Relaxed structures from a DFT study of Cd on Al's site in GaAl7N8 (Cm)

They can include metastable forms and reference structures, such as a clean host or a free molecule. Learned potentials proposed many of the starting structures, and made any amorphous part.

A periodic cell (Al27CdGa4N32, charge -1), relaxed in r2SCAN:
64
Lattice="-5.0094 -6.2314 -5.3961 5.0094 -6.2314 5.3961 -5.0098 -6.2314 5.3975" pbc="T T T"
Al -5.057 -7.801 -2.701
Al -2.475 -9.371 -1.815
N -4.377 -9.337 -1.841
N -4.738 -6.23 -1.793
Cd -2.54 -6.23 -1.808
Al -2.475 -3.089 -1.815
Ga -10.012 -12.462 0.004
N -6.913 -12.461 0.009
Al -5.007 -12.462 0.003
N -6.958 -9.314 -0.027
Ga -5.012 -9.338 -0.007
N -1.899 -9.34 0.001
Ga 0.023 -6.23 0.023
N -1.899 -3.12 0.001
N -1.864 -6.231 0.261
Al -7.502 -10.874 0.884
N -4.379 -10.933 0.892
Al -2.504 -10.897 0.886
N 0.613 -10.872 0.926
N -4.398 -7.755 0.932
N 0.626 -7.84 0.938
Al -2.493 -4.662 0.95
N 0.627 -4.621 0.938
N 0.614 -1.588 0.926
Al -2.494 -7.799 0.95
N -6.806 -14.238 2.567
N -6.806 -10.686 2.568
Al -4.977 -14.04 2.684
N -1.944 -14.044 2.675
Al -4.978 -10.883 2.684
N -1.944 -10.878 2.675
Al -0.048 -10.891 2.695
Al -5.007 -7.784 2.712
N -1.89 -7.81 2.744
Al 0.003 -7.795 2.708
N -1.89 -4.65 2.744
Al 0.003 -4.664 2.708
N -4.403 -15.594 3.61
Al -2.52 -15.571 3.596
N -4.382 -12.462 3.558
Al -2.457 -12.461 3.596
Al -2.52 -9.352 3.596
N 0.632 -9.354 3.555
N -4.404 -9.33 3.61
N -4.372 -6.23 3.564
Al -2.478 -6.23 3.602
N 0.589 -6.229 3.597
Al 2.494 -6.23 3.599
Al -5.001 -15.575 5.401
N -1.948 -12.462 5.432
Al -0.045 -12.461 5.421
N -1.949 -9.378 5.369
Ga -0.003 -9.354 5.39
Al -5.002 -9.348 5.401
N 3.064 -6.23 5.394
Al -2.505 -14.02 6.32
Al -2.504 -10.903 6.32
N 0.612 -10.937 6.328
Al -2.492 -7.817 6.28
N 0.63 -7.759 6.288
Al 2.505 -7.794 6.283
N -1.892 -13.981 8.109
N -1.892 -10.942 8.109
Al 0.002 -10.908 8.108

A periodic cell (Al27CdGa4N32, charge +1, atomic moments summing to 1.5 μB), relaxed in r2SCAN:
64
Lattice="-5.0094 -6.2314 -5.3961 5.0094 -6.2314 5.3961 -5.0098 -6.2314 5.3975" pbc="T T T"
Al -5.052 -7.831 -2.721
Al -2.495 -9.39 -1.783
N -4.38 -9.338 -1.837
N -4.693 -6.23 -1.784
Cd -2.496 -6.23 -1.777
N -6.907 -12.461 0.008
N -6.958 -9.314 -0.02
Ga -5.01 -9.339 -0.004
N -1.899 -9.339 0.006
N -1.899 -3.121 0.006
N -1.893 -6.23 0.264
Al -7.518 -10.882 0.84
N -4.378 -10.931 0.894
Al -2.496 -10.905 0.885
N 0.613 -10.875 0.921
N -4.398 -7.76 0.931
N 0.616 -7.829 0.933
N 0.616 -4.631 0.933
N 0.612 -1.586 0.921
Al -2.506 -7.825 0.973
Al -2.506 -4.635 0.973
N -6.817 -14.224 2.558
N -6.817 -10.699 2.559
Al -4.945 -14.04 2.673
N -1.933 -14.024 2.687
Al -4.945 -10.883 2.673
N -1.934 -10.899 2.687
Al -0.042 -10.86 2.675
Al -4.998 -7.781 2.713
N -1.891 -7.811 2.747
Al 0.002 -7.789 2.711
Al 0.002 -4.671 2.712
N -1.89 -4.649 2.747
N -4.41 -15.585 3.605
Al -2.515 -15.569 3.598
N -4.413 -12.462 3.56
Al -2.495 -12.462 3.6
Al -2.515 -9.354 3.598
N 0.629 -9.354 3.559
N -4.41 -9.338 3.605
Al 2.514 -9.301 3.613
N -4.373 -6.23 3.564
Al -2.479 -6.229 3.601
N 0.593 -6.231 3.594
Al 2.488 -6.23 3.603
Al -5.003 -15.574 5.4
Ga -4.977 -12.462 5.422
N -1.94 -12.461 5.414
N -1.949 -9.377 5.376
Ga 0 -9.353 5.393
Al -5.002 -9.35 5.399
Ga -5.01 -6.23 5.39
Al 0.01 -6.23 5.392
N 3.063 -6.23 5.389
Al -0.044 -12.462 5.46
Al -2.508 -7.81 6.236
Al -2.505 -14.017 6.311
Al -2.505 -10.905 6.311
N 0.611 -10.932 6.327
N 0.631 -7.76 6.29
Al 2.513 -7.786 6.281
N -1.889 -13.994 8.098
N -1.888 -10.929 8.098
Al 0.012 -10.91 8.109

A periodic cell (Al27CdGa4N32, atomic moments summing to 0.7 μB), relaxed in r2SCAN:
64
Lattice="-5.0094 -6.2314 -5.3961 5.0094 -6.2314 5.3961 -5.0098 -6.2314 5.3975" pbc="T T T"
Al -5.039 -7.833 -2.717
Al -2.475 -9.385 -1.81
N -4.375 -9.344 -1.836
N -4.71 -6.23 -1.782
Cd -2.493 -6.23 -1.809
N -6.908 -12.461 0.009
Al -5.003 -12.461 0.004
N -6.96 -9.312 -0.028
Ga -5.013 -9.344 -0.003
N -1.897 -9.344 0.003
N -1.897 -3.116 0.003
N -1.896 -6.23 0.273
Al -7.5 -10.875 0.872
N -4.377 -10.932 0.901
Al -2.496 -10.904 0.887
N 0.618 -10.873 0.92
N -4.4 -7.761 0.931
N 0.616 -7.828 0.932
N 0.616 -4.632 0.931
N 0.617 -1.587 0.92
Al -2.505 -7.825 0.962
Al -2.505 -4.635 0.962
N -6.83 -14.231 2.573
N -6.83 -10.692 2.574
Al -4.986 -14.045 2.678
N -1.925 -14.024 2.686
Al -4.986 -10.878 2.678
N -1.925 -10.899 2.686
Al -0.029 -10.859 2.679
Al -5.009 -7.782 2.714
N -1.889 -7.811 2.742
Al 0.004 -7.789 2.711
Al 0.004 -4.671 2.711
N -1.889 -4.649 2.742
N -4.405 -15.587 3.603
Al -2.515 -15.568 3.596
N -4.412 -12.462 3.553
Al -2.5 -12.462 3.597
Al -2.514 -9.356 3.596
N -4.405 -9.336 3.603
N 0.634 -9.347 3.561
Al 2.534 -9.306 3.586
N -4.37 -6.23 3.56
Al -2.477 -6.23 3.603
N 0.59 -6.23 3.599
Al 2.494 -6.23 3.598
Al -4.999 -15.575 5.396
Ga -4.988 -12.462 5.413
N -1.943 -12.461 5.413
N -1.951 -9.38 5.368
Al -4.999 -9.348 5.396
Ga -0.004 -9.348 5.393
Ga -5.001 -6.23 5.392
N 3.066 -6.23 5.392
Al -0.046 -12.462 5.459
Al -2.503 -14.019 6.318
Al -2.503 -10.904 6.318
N 0.609 -10.931 6.327
Al -2.49 -7.817 6.268
N 0.632 -7.759 6.297
Al 2.513 -7.787 6.283
N -1.894 -13.979 8.104
N -1.894 -10.943 8.104
Al 0 -10.909 8.11

A periodic cell (Al27CdGa4N32, charge -3), relaxed in r2SCAN:
64
Lattice="-5.0094 -6.2314 -5.3961 5.0094 -6.2314 5.3961 -5.0098 -6.2314 5.3975" pbc="T T T"
Al -5.027 -7.758 -2.692
Cd -2.64 -6.21 -1.974
N -4.384 -9.34 -1.85
Al -7.517 -9.371 -1.815
Al -2.472 -9.329 -1.826
Al -2.471 -3.14 -1.831
N -6.976 -9.335 -0.033
Ga -5.033 -9.347 -0.004
N -1.902 -9.321 -0.026
N -1.901 -3.144 -0.029
N -1.85 -6.235 0.168
N -4.339 -10.945 0.84
Al -7.517 -10.924 0.949
Al -2.477 -10.883 0.858
N 0.584 -10.857 0.889
N -4.41 -7.758 0.938
Al -2.497 -7.776 0.901
N 0.603 -7.849 0.927
Al -2.499 -4.692 0.896
N 0.602 -4.615 0.929
N 0.586 -1.607 0.897
N -6.659 -14.326 2.527
N -6.63 -10.57 2.505
N -1.972 -14.136 2.611
N -1.958 -10.799 2.618
Al -4.877 -14.043 2.665
Al 0.013 -10.959 2.711
Al -4.861 -10.878 2.662
Al -5.026 -7.807 2.716
N -1.896 -7.784 2.711
Al -0.009 -7.802 2.69
N -1.899 -4.681 2.708
Al -0.011 -4.662 2.691
N -4.274 -12.463 3.538
N 0.625 -9.354 3.545
N -4.382 -6.233 3.548
N -4.375 -15.613 3.614
Al -2.251 -12.467 3.604
N -4.362 -9.311 3.62
Al -2.496 -9.329 3.584
Al -2.488 -6.233 3.588
N 0.584 -6.231 3.57
Al 2.486 -6.231 3.594
N -0.312 -12.477 3.685
Al -5.013 -15.569 5.378
Ga -4.965 -12.464 5.363
Al -5.01 -9.357 5.378
N -1.963 -9.359 5.371
Ga -0.02 -9.352 5.388
Ga -4.998 -6.233 5.395
N -1.893 -6.232 5.376
Al 0.008 -6.231 5.374
N 3.074 -6.234 5.38
Al -0.134 -12.467 5.476
N -2.041 -12.463 5.571
N 0.658 -7.753 6.24
Al 2.522 -7.816 6.249
Al -2.533 -14.051 6.346
Al -2.534 -10.877 6.346
N 0.598 -10.941 6.333
Al -2.506 -7.77 6.343
N -1.91 -13.99 8.133
N -1.91 -10.933 8.132
Al -0.016 -10.894 8.111

A periodic cell (Al27CdGa4N32, charge -1), relaxed in r2SCAN:
64
Lattice="-5.0094 -6.2314 -5.3961 5.0094 -6.2314 5.3961 -5.0098 -6.2314 5.3975" pbc="T T T"
Al -5.001 -7.781 -2.701
N -4.37 -9.346 -1.867
Al -2.491 -9.343 -1.819
N -4.417 -6.226 -1.791
Al -2.502 -6.235 -1.76
Al -2.477 -3.111 -1.756
N -6.878 -9.129 -0.132
Ga -4.994 -9.33 -0.017
N -1.948 -9.326 -0.023
Al -0.043 -9.332 -0.011
Al -5.004 -6.227 0.011
N -1.956 -6.248 0.043
Ga -0.009 -6.237 0.002
N -1.897 -3.094 0.047
Al 0.005 -3.109 0.007
Cd -7.534 -10.919 0.92
N -4.4 -10.937 0.924
Al -2.48 -10.898 0.904
N 0.294 -10.872 0.923
Al -2.514 -7.802 0.909
N 0.619 -7.827 0.917
N -4.39 -7.744 0.933
Al -2.493 -4.668 0.912
N 0.609 -4.643 0.917
N 0.621 -1.581 0.917
N -6.906 -14.01 2.699
Al -5.006 -14.014 2.703
N -1.884 -13.992 2.671
Al -4.976 -10.908 2.738
N -1.946 -10.899 2.732
Al -0.05 -10.901 2.723
Al -5.005 -7.789 2.702
N -1.887 -7.824 2.671
Al 0.006 -7.799 2.695
N -1.897 -4.669 2.706
Al 0.001 -4.671 2.698
N -6.808 -10.909 2.978
N -4.417 -15.575 3.594
Al -2.502 -15.545 3.565
N -4.364 -12.485 3.577
Al -2.483 -12.468 3.612
N 0.627 -9.35 3.566
N -4.399 -9.323 3.613
Al -2.511 -9.339 3.609
Al -2.474 -6.264 3.571
N -4.38 -6.232 3.557
N 0.611 -6.231 3.565
Al 2.497 -6.231 3.573
N -1.801 -6.454 5.265
N -1.896 -12.428 5.412
N -1.954 -9.38 5.407
Ga -0.008 -9.347 5.403
Al 0.034 -6.257 5.38
N 3.007 -6.244 5.37
Ga 4.963 -6.246 5.381
Al -2.493 -13.989 6.292
Al -2.507 -10.909 6.308
N 0.625 -10.933 6.322
Al -2.49 -7.809 6.287
N 0.626 -7.775 6.332
Al 2.502 -7.779 6.305
N -1.896 -14.022 8.099
N -1.885 -10.906 8.095
Al 0.014 -10.906 8.101

A periodic cell (Al27CdGa4N32, charge +1, atomic moments summing to 1.5 μB), relaxed in r2SCAN:
64
Lattice="-5.0094 -6.2314 -5.3961 5.0094 -6.2314 5.3961 -5.0098 -6.2314 5.3975" pbc="T T T"
Al -5 -7.782 -2.696
N -4.376 -9.346 -1.859
Al -2.487 -9.351 -1.821
N -4.416 -6.23 -1.792
Al -2.512 -6.252 -1.743
N -6.887 -9.132 -0.142
Ga -4.958 -9.33 -0.024
N -1.936 -9.345 -0.013
Al -0.042 -9.292 -0.035
Al -4.993 -6.225 0.011
N -1.95 -6.249 0.042
Ga -0.006 -6.227 0.006
Al 0.007 -3.117 0.011
N -1.892 -3.092 0.054
Cd -7.48 -10.932 0.946
N -4.434 -10.935 0.927
Al -2.517 -10.898 0.907
N 0.329 -10.873 0.921
N -4.395 -7.755 0.928
Al -2.507 -7.803 0.908
N 0.618 -7.825 0.919
Al -2.492 -4.669 0.908
N 0.615 -4.643 0.921
N 0.619 -1.579 0.921
N -6.908 -14.008 2.703
Al -5.008 -14.009 2.7
N -1.886 -13.995 2.687
Al -4.973 -10.901 2.746
N -1.929 -10.899 2.709
Al -5.006 -7.794 2.703
N -1.887 -7.824 2.673
Al 0.008 -7.798 2.698
N -1.896 -4.672 2.705
Al 0.005 -4.673 2.695
Al -0.037 -10.899 2.767
N -6.84 -10.901 2.966
Al -2.524 -15.558 3.518
Al -2.491 -6.263 3.526
N -4.421 -15.576 3.59
N -4.374 -12.474 3.573
Al -2.487 -12.464 3.605
N -4.403 -9.33 3.612
Al -2.51 -9.34 3.6
N 0.629 -9.345 3.568
N -4.386 -6.229 3.554
N 0.611 -6.232 3.572
Al 2.502 -6.225 3.574
Al 2.523 -9.319 3.667
N -1.823 -6.443 5.251
N -1.889 -12.442 5.4
N -1.941 -9.374 5.394
Ga 0.006 -9.351 5.405
Al 0.055 -6.255 5.367
Ga 4.966 -6.281 5.358
N 3.02 -6.228 5.385
Al -2.515 -13.964 6.329
Al -2.51 -10.909 6.313
N 0.625 -10.934 6.321
Al -2.505 -7.833 6.313
N 0.621 -7.764 6.325
Al 2.508 -7.782 6.311
N -1.896 -14.023 8.106
N -1.891 -10.908 8.094
Al 0.004 -10.905 8.09

A periodic cell (Al27CdGa4N32, atomic moments summing to 0.7 μB), relaxed in r2SCAN:
64
Lattice="-5.0094 -6.2314 -5.3961 5.0094 -6.2314 5.3961 -5.0098 -6.2314 5.3975" pbc="T T T"
Al -4.995 -7.777 -2.704
N -4.377 -9.343 -1.863
Al -2.49 -9.342 -1.826
N -4.413 -6.222 -1.798
Al -2.502 -6.24 -1.757
Al -2.477 -3.099 -1.751
N -6.901 -9.122 -0.146
Ga -4.979 -9.342 -0.021
N -1.946 -9.33 -0.025
Al -0.048 -9.296 -0.031
Al -4.997 -6.224 0.005
N -1.954 -6.247 0.038
Ga -0.008 -6.223 -0.002
N -1.887 -3.09 0.043
Cd -7.504 -10.925 0.918
N -4.411 -10.939 0.922
Al -2.496 -10.891 0.902
N 0.328 -10.841 0.917
N -4.4 -7.754 0.921
Al -2.512 -7.799 0.904
N 0.615 -7.815 0.915
Al -2.49 -4.666 0.903
N 0.615 -4.637 0.917
N 0.63 -1.572 0.914
N -6.905 -14.007 2.696
Al -5.005 -14.006 2.694
N -1.878 -13.992 2.677
Al -4.974 -10.908 2.738
N -1.928 -10.897 2.713
Al -0.035 -10.889 2.743
Al -5.002 -7.79 2.699
N -1.888 -7.82 2.666
Al 0.007 -7.792 2.695
N -1.895 -4.667 2.7
Al 0.005 -4.671 2.694
N -6.822 -10.907 2.961
Al -2.518 -15.548 3.525
N -4.376 -6.226 3.548
N -4.421 -15.571 3.585
N -4.362 -12.478 3.571
Al -2.481 -12.463 3.604
N -4.398 -9.327 3.607
Al -2.505 -9.337 3.6
N 0.633 -9.339 3.565
Al -2.472 -6.26 3.556
N 0.619 -6.228 3.568
Al 2.507 -6.223 3.572
N -1.799 -6.439 5.262
N -1.889 -12.434 5.402
N -1.944 -9.378 5.396
Al -4.997 -9.338 5.402
Ga 0.003 -9.344 5.402
Al 0.044 -6.261 5.372
N 3.034 -6.227 5.378
Al -2.511 -13.964 6.309
Al -2.505 -10.906 6.304
N 0.628 -10.932 6.316
Al -2.483 -7.814 6.288
N 0.639 -7.768 6.326
Al 2.516 -7.777 6.304
N -1.893 -14.018 8.097
N -1.887 -10.903 8.09
Al 0.01 -10.902 8.089
Ga -0.022 -12.483 10.762

A periodic cell (Al27CdGa4N32, charge -3), relaxed in r2SCAN:
64
Lattice="-5.0094 -6.2314 -5.3961 5.0094 -6.2314 5.3961 -5.0098 -6.2314 5.3975" pbc="T T T"
Al -5.028 -7.784 -2.697
N -4.405 -9.351 -1.876
Al -2.53 -9.312 -1.868
N -4.451 -6.217 -1.782
Al -2.524 -6.197 -1.829
Al -2.483 -3.117 -1.766
N -6.88 -9.196 -0.084
N -2.04 -9.209 -0.116
Ga -4.978 -9.377 -0.001
Al -0.138 -9.272 -0.02
N -1.999 -6.217 0.011
Ga -0.053 -6.235 0
N -1.91 -3.117 0.039
Al -0.021 -3.126 0
Ga -9.799 -12.35 0.083
Cd -7.625 -11.087 0.856
N -4.294 -10.942 0.923
Al -2.24 -10.876 0.915
Al -2.57 -7.77 0.875
N 0.601 -7.814 0.915
N -4.435 -7.746 0.928
Al -2.526 -4.66 0.907
N 0.591 -4.658 0.906
N 0.576 -1.656 0.94
N -0.289 -10.733 0.999
N -1.917 -7.836 2.621
N -6.911 -13.988 2.669
Al -5.016 -14.018 2.694
N -1.902 -14.008 2.716
Al -4.937 -10.905 2.706
Al -5.025 -7.79 2.703
Al -0.019 -7.788 2.708
N -1.906 -4.675 2.694
Al -0.004 -4.677 2.688
Al -0.135 -10.875 2.782
N -6.773 -10.88 2.939
N -2.036 -10.91 2.883
N -4.389 -6.241 3.508
N 0.678 -6.216 3.508
N -4.433 -15.577 3.609
Al -2.515 -15.578 3.608
N -4.4 -12.5 3.587
N -4.419 -9.311 3.616
Al -2.54 -9.316 3.645
N 0.614 -9.336 3.592
Al -2.471 -6.268 3.589
Al 2.549 -6.233 3.583
Al -2.528 -12.491 3.656
N -1.55 -6.653 5.113
N -1.923 -12.461 5.447
Al -0.025 -12.458 5.418
N -1.988 -9.371 5.445
Ga -0.045 -9.296 5.425
Al 0.189 -6.275 5.357
N 3.042 -6.29 5.35
Al -2.509 -14.035 6.308
Al -2.526 -10.913 6.311
N 0.595 -10.922 6.32
Al 2.562 -7.779 6.31
Al -2.522 -7.71 6.263
N 0.695 -7.794 6.371
N -1.904 -14.036 8.095
N -1.889 -10.891 8.089
Al 0.002 -10.907 8.106

A periodic cell (Al27CdGa4N32, charge -1), relaxed in r2SCAN:
64
Lattice="-5.0094 -6.2314 -5.3961 5.0094 -6.2314 5.3961 -5.0098 -6.2314 5.3975" pbc="T T T"
Al -4.995 -7.818 -2.681
N -4.375 -9.381 -1.851
Al -2.486 -9.35 -1.812
Al -2.488 -6.255 -1.785
Al -2.453 -3.093 -1.781
N -4.32 -6.455 -1.666
N -1.902 -9.35 -0.006
N -6.945 -9.326 -0.016
Ga -5.008 -9.336 -0.021
Al -4.992 -6.266 0.028
N -1.939 -6.234 0.029
Ga -0.005 -6.233 0.018
N -1.883 -3.114 0.036
Al 0.006 -3.112 0.024
Al -7.476 -10.909 0.876
N -4.445 -10.934 0.893
Al -2.556 -10.9 0.888
Al -2.497 -7.802 0.914
N 0.615 -7.828 0.924
Al -2.506 -4.671 0.907
N 0.625 -4.643 0.925
N 0.615 -1.581 0.925
N -4.383 -7.79 0.953
N -6.895 -14.032 2.689
Al -5.014 -14.012 2.696
N -1.892 -14.017 2.706
N -6.907 -10.909 2.704
Al -4.982 -10.908 2.705
N -2.21 -10.9 2.699
Cd -0.023 -10.905 2.699
Al -5.012 -7.792 2.702
N -1.891 -7.801 2.708
Al 0.014 -7.764 2.715
N -1.901 -4.668 2.702
Al -0.001 -4.671 2.696
N -4.374 -6.246 3.518
N -4.412 -15.561 3.554
Al -2.514 -15.572 3.589
N -4.43 -12.482 3.586
Al -2.537 -12.473 3.606
N -4.465 -9.328 3.624
Al -2.563 -9.336 3.602
Al -2.487 -6.236 3.592
N 0.598 -6.196 3.585
Al 2.497 -6.229 3.584
N 0.73 -9.124 3.694
Al -4.995 -15.572 5.356
N -1.901 -12.465 5.401
N -1.959 -9.345 5.395
Ga 0.004 -9.32 5.416
N -1.883 -6.254 5.384
Ga -5.007 -6.236 5.356
Al 0.009 -6.238 5.383
N 3.05 -6.227 5.387
N -4.295 -17.106 6.051
Al -2.5 -14.022 6.303
Al -2.492 -10.908 6.298
N 0.612 -10.938 6.312
Al -2.501 -7.783 6.302
Al 2.51 -7.783 6.308
N 0.625 -7.728 6.344
N -1.882 -14 8.086
N -1.885 -10.91 8.092
Al 0.013 -10.908 8.092

A periodic cell (Al27CdGa4N32, charge +1, atomic moments summing to 1.5 μB), relaxed in r2SCAN:
64
Lattice="-5.0094 -6.2314 -5.3961 5.0094 -6.2314 5.3961 -5.0098 -6.2314 5.3975" pbc="T T T"
Al -5.006 -7.845 -2.687
N -4.372 -9.385 -1.834
Al -2.482 -9.352 -1.811
Al -2.474 -6.261 -1.781
Al -2.411 -3.098 -1.785
N -4.347 -6.443 -1.655
N -6.947 -9.331 -0.012
Ga -5.004 -9.332 -0.01
N -1.898 -9.344 -0.005
N -1.939 -6.233 0.018
Ga 0.002 -6.222 0.01
N -1.891 -3.114 0.025
Al 0.008 -3.117 0.028
Al -5.004 -6.27 0.063
Al -2.547 -10.894 0.843
Al -7.461 -10.902 0.872
N -4.434 -10.934 0.917
Al -2.5 -7.797 0.907
N 0.618 -7.821 0.91
Al -2.496 -4.673 0.911
N 0.622 -4.643 0.926
N 0.613 -1.578 0.929
N -4.385 -7.79 0.96
N -6.897 -14.026 2.693
Al -5.007 -14.015 2.686
N -1.892 -14.02 2.703
N -6.939 -10.916 2.702
Al -5.019 -10.908 2.707
N -2.186 -10.905 2.699
Cd 0.019 -10.949 2.682
Al -5.01 -7.79 2.708
N -1.896 -7.801 2.704
Al -0.011 -7.729 2.668
N -1.895 -4.67 2.702
Al -0.002 -4.674 2.695
N -4.407 -15.557 3.548
N -4.376 -6.236 3.533
Al -2.509 -15.58 3.585
N -4.416 -12.468 3.567
Al -2.528 -12.512 3.631
N -4.461 -9.343 3.618
Al -2.57 -9.301 3.622
Al -2.485 -6.226 3.59
N 0.604 -6.214 3.595
Al 2.506 -6.222 3.583
N 0.714 -9.124 3.681
Al -5.004 -15.538 5.327
N -1.9 -12.462 5.408
N -1.958 -9.345 5.396
Ga -5.019 -6.256 5.354
N -1.891 -6.244 5.388
Al 0.006 -6.234 5.385
N 3.053 -6.229 5.39
Ga -0.016 -9.338 5.45
N -4.317 -17.083 6.063
Al -2.495 -14.02 6.303
Al -2.497 -10.909 6.308
N 0.618 -10.938 6.311
Al -2.502 -7.778 6.305
Al 2.518 -7.787 6.306
N 0.626 -7.736 6.32
N -1.89 -14.005 8.094
N -1.884 -10.907 8.095
Al 0.012 -10.901 8.093

A periodic cell (Al27CdGa4N32, charge +3), relaxed in r2SCAN:
64
Lattice="-5.0094 -6.2314 -5.3961 5.0094 -6.2314 5.3961 -5.0098 -6.2314 5.3975" pbc="T T T"
Al -5.017 -7.893 -2.639
Al -2.241 -3.182 -1.852
Al -7.529 -9.372 -1.796
N -4.383 -9.431 -1.819
Al -2.494 -9.379 -1.8
Al -2.437 -6.298 -1.77
N -4.273 -6.517 -1.649
N -6.965 -12.455 0.028
N -1.982 -12.464 0.009
N -1.885 -9.361 0.018
N -6.974 -9.312 0.007
Ga -5.003 -9.339 -0.012
Al -4.988 -6.295 0.048
N -1.965 -6.227 0.039
Ga -0.052 -6.109 -0.047
N -1.953 -3.119 -0.007
Al -0.031 -3.135 0.03
N 0.615 -7.616 0.81
N -4.478 -10.96 0.865
Al -2.602 -10.888 0.862
Al -2.506 -7.794 0.913
Al -2.512 -4.683 0.92
N 0.609 -4.601 0.94
Al -7.24 -10.884 0.994
N -4.384 -7.8 0.963
N 0.589 -1.589 0.959
N 1.027 -10.04 1.427
Al -0.038 -7.68 2.529
N 1.017 -9.37 2.595
N -6.894 -14.079 2.691
Al -5.026 -14.037 2.732
N -1.908 -14.042 2.712
Al -4.882 -10.942 2.703
N -2.306 -10.894 2.691
Al -5.016 -7.809 2.683
N -1.89 -7.811 2.717
N -1.912 -4.686 2.712
Al -0.018 -4.703 2.708
Cd -0.268 -11.218 2.828
N -6.761 -11.002 2.763
N -4.421 -15.609 3.623
N -4.425 -12.514 3.562
Al -2.584 -12.518 3.622
N -4.491 -9.32 3.638
Al -2.599 -9.311 3.603
N 0.571 -6.291 3.592
N -4.385 -6.247 3.572
Al -2.481 -6.233 3.611
Al 2.458 -6.242 3.572
Ga -5.144 -6.519 5.247
Al -5.033 -15.36 5.366
N -1.875 -12.435 5.373
N -1.976 -9.342 5.384
Al -0.036 -6.263 5.373
Ga -0.137 -9.374 5.726
Al -2.506 -13.951 6.268
N 0.6 -10.962 6.342
Al -2.527 -10.93 6.304
Al -2.529 -7.77 6.333
N 0.598 -7.772 6.314
Al 2.481 -7.819 6.329
N -1.903 -14.004 8.078
N -1.909 -10.936 8.097
Al -0.027 -10.927 8.149

A periodic cell (Al27CdGa4N32, atomic moments summing to 0.7 μB), relaxed in r2SCAN:
64
Lattice="-5.0094 -6.2314 -5.3961 5.0094 -6.2314 5.3961 -5.0098 -6.2314 5.3975" pbc="T T T"
Al -4.994 -7.821 -2.677
N -4.369 -9.381 -1.845
Al -2.48 -9.343 -1.812
Al -2.471 -6.264 -1.787
Al -2.407 -3.101 -1.794
N -4.313 -6.436 -1.667
N -1.953 -12.443 -0.005
N -6.936 -9.317 -0.018
Ga -5.001 -9.325 -0.015
N -1.895 -9.34 -0.007
Al -4.994 -6.266 0.031
N -1.933 -6.227 0.023
Ga 0 -6.223 0.005
N -1.899 -3.106 0.028
Al 0 -3.105 0.027
Al -7.45 -10.901 0.864
N -4.433 -10.927 0.897
Al -2.546 -10.882 0.886
Al -2.501 -7.793 0.906
N 0.621 -7.819 0.912
Al -2.5 -4.67 0.908
N 0.621 -4.636 0.922
N 0.612 -1.574 0.929
N -4.385 -7.778 0.96
N -6.884 -14.03 2.681
Al -5.004 -14.011 2.683
N -1.887 -14.007 2.706
N -6.909 -10.915 2.696
Al -4.98 -10.901 2.702
N -2.18 -10.877 2.712
Cd -0.02 -10.938 2.683
Al -5.016 -7.78 2.707
N -1.901 -7.793 2.706
Al -0.014 -7.732 2.669
N -1.896 -4.663 2.701
Al 0 -4.669 2.693
N -4.404 -15.555 3.549
N -4.379 -6.228 3.531
Al -2.506 -15.566 3.587
N -4.417 -12.476 3.569
Al -2.526 -12.467 3.611
N -4.48 -9.32 3.626
Al -2.585 -9.316 3.605
Al -2.488 -6.223 3.591
N 0.605 -6.211 3.586
Al 2.507 -6.212 3.586
N 0.726 -9.11 3.68
Al -4.995 -15.552 5.341
N -1.898 -12.455 5.402
N -1.962 -9.337 5.389
Ga -0.019 -9.333 5.438
N -1.879 -6.25 5.379
Ga -5.007 -6.233 5.368
Al 0.01 -6.225 5.382
N -4.281 -17.081 6.064
Al -2.494 -14.013 6.295
Al -2.497 -10.903 6.297
N 0.615 -10.934 6.306
Al -2.504 -7.774 6.302
Al 2.523 -7.77 6.31
N 0.632 -7.733 6.314
N -1.896 -13.993 8.09
N -1.885 -10.9 8.088
Al 0.012 -10.895 8.089

A periodic cell (Al27CdGa4N32, charge +2, atomic moments summing to 0.7 μB), relaxed in r2SCAN:
64
Lattice="-5.0094 -6.2314 -5.3961 5.0094 -6.2314 5.3961 -5.0098 -6.2314 5.3975" pbc="T T T"
Al -5.012 -7.893 -2.644
Al -2.311 -3.164 -1.889
Al -7.518 -9.365 -1.79
N -4.374 -9.436 -1.831
Al -2.492 -9.376 -1.8
Al -2.437 -6.292 -1.776
N -4.267 -6.548 -1.63
Ga -0.114 -0.242 -0.117
N -1.975 -12.455 0.005
N -6.97 -12.439 0.029
N -1.884 -9.354 0.013
N -6.94 -9.309 -0.007
Ga -5.001 -9.338 -0.017
Al -0.006 -9.158 0.002
N -1.956 -6.224 0.034
N -1.965 -3.117 -0.028
Al -0.042 -3.129 0.014
Al -4.986 -6.313 0.056
N 0.62 -7.621 0.812
N -4.46 -10.956 0.863
Al -2.589 -10.883 0.87
Al -2.496 -7.791 0.915
Al -2.508 -4.68 0.911
N 0.609 -4.596 0.929
Al -7.321 -10.851 0.991
N -4.37 -7.805 0.978
N 0.593 -1.592 0.954
N 0.939 -10.124 1.405
Al -0.017 -7.72 2.539
N -6.889 -14.077 2.689
Al -5.021 -14.043 2.73
N -1.908 -14.042 2.698
Al -4.893 -10.933 2.695
N -2.314 -10.899 2.697
N 0.943 -9.395 2.659
Al -5.013 -7.801 2.697
N -1.886 -7.803 2.72
N -1.905 -4.679 2.704
Al -0.009 -4.709 2.701
N -6.774 -10.989 2.751
Cd -0.268 -11.207 2.9
N -4.415 -15.608 3.631
N -4.429 -12.512 3.554
Al -2.583 -12.519 3.62
N -4.48 -9.318 3.637
Al -2.595 -9.312 3.598
N 0.573 -6.296 3.593
N -4.377 -6.232 3.585
Al -2.476 -6.225 3.607
Al 2.468 -6.245 3.567
Ga -5.052 -12.35 5.35
N -1.877 -12.442 5.379
N -1.972 -9.339 5.383
Al -0.042 -6.248 5.378
Ga -0.119 -9.377 5.681
Al -2.506 -13.976 6.278
N 0.604 -10.966 6.339
Al -2.523 -10.93 6.302
Al -2.522 -7.766 6.33
N 0.597 -7.77 6.307
Al 2.484 -7.812 6.313
N -1.877 -13.99 8.079
N -1.902 -10.932 8.095
Al -0.019 -10.919 8.146
